Relaxed structures from a DFT study of the aqueous equilibrium [Co(H2O)6]²⁺ + C4H4O5²⁻ ⇌ [Co(C4H4O5)(H2O)3] + 3 H2O; ligand, in any protonation state: L-malate

They can include metastable forms and fragments. Learned potentials proposed many of the starting structures.

A dissolved species (4 C, 1 Co, 14 H and 10 O atoms, quartet), relaxed in B3LYP-D4 in a continuum of water:
29
pbc="F F F"
Co 1.071 -0.668 0.808
O -3.414 0.449 -0.73
C -2.406 0.934 -1.608
C -1.638 2.105 -0.986
C -0.547 1.714 0.001
O -0.57 0.526 0.463
O 0.33 2.566 0.299
C -1.472 -0.217 -2.03
O -1.816 -1.383 -1.687
O -0.436 0.079 -2.683
H -2.883 1.304 -2.534
H -2.354 2.765 -0.469
H -1.174 2.715 -1.774
O 2.222 1.052 1.347
O 0.454 -1.118 2.825
O 2.741 -1.931 1.193
O 1.748 -0.423 -1.19
O -0.145 -2.321 0.218
H 3.609 -1.5 1.134
H -0.748 -2.07 -0.53
H 2.375 0.307 -1.311
H 1.592 1.776 1.058
H 0.83 -0.536 3.504
H -3.294 -0.521 -0.718
H 0.993 -0.243 -1.814
H 2.358 1.171 2.299
H 2.73 -2.375 2.057
H -0.508 -1.062 2.948
H 0.351 -3.096 -0.088

A dissolved species (4 C, 1 Co, 10 H and 8 O atoms, quartet), relaxed in B3LYP-D4 in a continuum of water:
23
pbc="F F F"
Co -0.289 -0.846 0.323
O -0.328 1.314 0.552
C -0.028 1.792 -0.772
C 1.488 1.806 -0.949
C 2.245 0.487 -0.757
O 1.627 -0.552 -0.335
O 3.466 0.49 -1.017
C -0.739 0.924 -1.834
O -1.133 -0.234 -1.457
O -0.873 1.387 -2.978
H -0.403 2.82 -0.877
H 1.918 2.525 -0.234
H 1.728 2.189 -1.952
O 0.285 -1.074 2.342
O -0.171 -2.916 -0.141
O -2.306 -1.305 1.009
H -1.211 1.621 0.813
H -0.346 -1.482 2.956
H 0.607 -0.273 2.787
H -0.744 -3.503 0.379
H 0.718 -3.303 -0.087
H -2.969 -0.983 0.377
H -2.541 -0.885 1.853

A dissolved species (4 C, 1 Co, 12 H and 9 O atoms, quartet), relaxed in B3LYP-D4 in a continuum of water:
26
pbc="F F F"
Co -0.015 0.751 1.062
O -0.935 -1.282 -3.623
C -0.804 -1.306 -2.215
C 0.613 -1.81 -1.806
C 0.854 -1.649 -0.314
O 1.324 -0.519 0.073
O 0.52 -2.565 0.474
C -1.046 0.076 -1.597
O -1.404 0.091 -0.372
O -0.797 1.089 -2.286
H -1.561 -2.002 -1.825
H 0.692 -2.867 -2.098
H 1.353 -1.218 -2.363
O -0.579 -0.905 2.305
O -1.419 1.958 2.094
O 0.46 2.408 -0.228
O 1.471 1.493 2.406
H -0.56 -0.439 -3.935
H -0.183 -0.884 3.191
H -0.168 -1.68 1.841
H -2.061 1.48 2.644
H -1.039 2.641 2.67
H 1.407 2.519 -0.404
H 0.054 2.162 -1.094
H 1.439 1.109 3.298
H 2.382 1.348 2.1

A dissolved species (4 C, 1 Co, 14 H and 10 O atoms, quartet), relaxed in B3LYP-D4 in a continuum of water:
29
pbc="F F F"
Co 1.028 -0.61 0.889
O -3.399 0.585 -0.782
C -2.355 1.045 -1.631
C -1.582 2.202 -0.99
C -0.527 1.791 0.028
O -0.587 0.605 0.492
O 0.357 2.626 0.35
C -1.434 -0.127 -2.021
O -1.809 -1.284 -1.68
O -0.377 0.144 -2.65
H -2.797 1.421 -2.572
H -2.298 2.878 -0.495
H -1.083 2.8 -1.766
O 2.2 1.083 1.45
O 0.336 -0.952 2.89
O 2.689 -1.858 1.386
O 1.759 -0.379 -1.094
O -0.183 -2.254 0.249
H 2.498 -2.806 1.467
H -0.767 -1.988 -0.51
H 2.398 0.342 -1.2
H 1.59 1.818 1.144
H -0.436 -1.539 2.942
H -3.3 -0.387 -0.764
H 1.024 -0.191 -1.738
H 2.307 1.198 2.407
H 3.438 -1.798 0.771
H 0.994 -1.341 3.489
H 0.318 -3.025 -0.06

A dissolved species with 12 outer waters (4 C, 1 Co, 38 H and 22 O atoms, quartet), relaxed in B3LYP-D4 in a continuum of water:
65
pbc="F F F"
Co 0.635 -0.345 0.63
O -3.47 1.506 -1.447
C -2.374 1.331 -2.335
C -1.27 2.338 -2.028
C -0.505 2.077 -0.745
O -0.753 1.009 -0.109
O 0.368 2.917 -0.378
C -1.888 -0.129 -2.306
O -2.587 -0.944 -1.634
O -0.856 -0.422 -2.966
H -2.712 1.511 -3.373
H -1.692 3.354 -1.994
H -0.529 2.345 -2.844
O 1.949 1.306 1.116
O -0.309 -0.321 2.578
O 2.154 -1.543 1.457
O 1.396 -0.586 -1.331
O -0.746 -1.964 0.185
H 3.038 -1.292 1.122
H -1.473 -1.651 -0.403
H 2.159 -0.028 -1.655
H 1.525 2.05 0.617
H 0.153 0.295 3.192
H -3.717 0.605 -1.16
H 0.666 -0.485 -1.983
H 1.801 1.514 2.07
H 2.065 -2.53 1.393
H -0.327 -1.218 2.971
H -0.235 -2.609 -0.361
O 3.51 0.847 -2.109
H 4.003 0.682 -1.277
H 3.22 1.79 -2.069
O -0.66 -3.112 2.66
H -0.941 -2.789 1.773
H -1.434 -3.558 3.037
O 4.291 0.077 0.474
H 5.077 0.312 0.989
H 3.572 0.676 0.787
O 1.047 -3.416 -1.352
H 0.502 -3.446 -2.181
H 1.473 -2.535 -1.395
O -3.039 -3.56 -2.326
H -2.96 -4.089 -1.518
H -2.894 -2.628 -2.034
O 1.009 1.812 3.62
H 1.444 2.106 4.434
H 0.489 2.587 3.268
O 1.594 -4.189 1.303
H 1.317 -4.133 0.365
H 0.774 -4.039 1.819
O 2.473 3.408 -2.091
H 3.022 4.095 -1.684
H 1.688 3.326 -1.501
O -0.34 3.741 2.33
H -1.305 3.531 2.384
H -0.085 3.522 1.411
O -0.549 -3.118 -3.545
H -0.628 -2.146 -3.377
H -1.409 -3.461 -3.215
O -3.01 3.085 2.473
H -3.363 3.129 3.375
H -3.007 2.12 2.242
O -2.837 0.469 1.685
H -2.465 0.662 0.803
H -2.041 0.152 2.164

A dissolved species with 12 outer waters (4 C, 1 Co, 34 H and 20 O atoms, quartet), relaxed in B3LYP-D4 in a continuum of water:
59
pbc="F F F"
Co -0.355 0.119 0.28
O -0.894 2.146 -0.133
C -0.56 2.355 -1.505
C 0.932 2.675 -1.617
C 1.932 1.657 -1.069
O 1.561 0.777 -0.216
O 3.119 1.759 -1.454
C -0.935 1.113 -2.337
O -0.856 -0.008 -1.729
O -1.28 1.25 -3.527
H -1.129 3.21 -1.896
H 1.122 3.612 -1.067
H 1.186 2.873 -2.668
O -0.16 0.543 2.362
O 0.399 -1.866 0.484
O -2.366 -0.639 0.674
H -1.873 2.305 0.018
H 0.228 -0.239 2.811
H 0.496 1.274 2.532
H -0.328 -2.531 0.418
H 0.808 -1.971 1.38
H -3.015 -0.358 -0.023
H -2.702 -0.229 1.502
O 3.221 0.15 1.85
H 2.725 0.292 1.005
H 4.129 -0.132 1.585
O -2.843 1.049 2.796
H -1.865 0.98 2.881
H -3.207 0.908 3.683
O 5.657 -0.687 0.878
H 5.868 -1.6 1.126
H 5.264 -0.749 -0.035
O -4.214 0.233 -1.126
H -3.99 -0.019 -2.062
H -5.105 -0.113 -0.967
O 1.496 -1.599 2.931
H 2.261 -1.036 2.637
H 1.837 -2.232 3.581
O -3.462 2.454 0.402
H -3.407 2.041 1.289
H -3.831 1.75 -0.176
O -3.47 -0.541 -3.628
H -2.725 0.086 -3.765
H -3.012 -1.367 -3.358
O 1.822 2.322 2.78
H 1.961 2.556 3.71
H 2.513 1.65 2.572
O 4.428 -0.662 -1.529
H 3.673 -1.296 -1.516
H 3.994 0.225 -1.481
O -1.669 -2.466 -2.608
H -1.289 -1.596 -2.337
H -1.855 -2.907 -1.756
O -1.913 -3.264 0.131
H -2.296 -2.42 0.467
H -2.266 -3.971 0.689
O 2.227 -2.359 -1.547
H 1.591 -2.199 -0.811
H 2.423 -3.307 -1.508
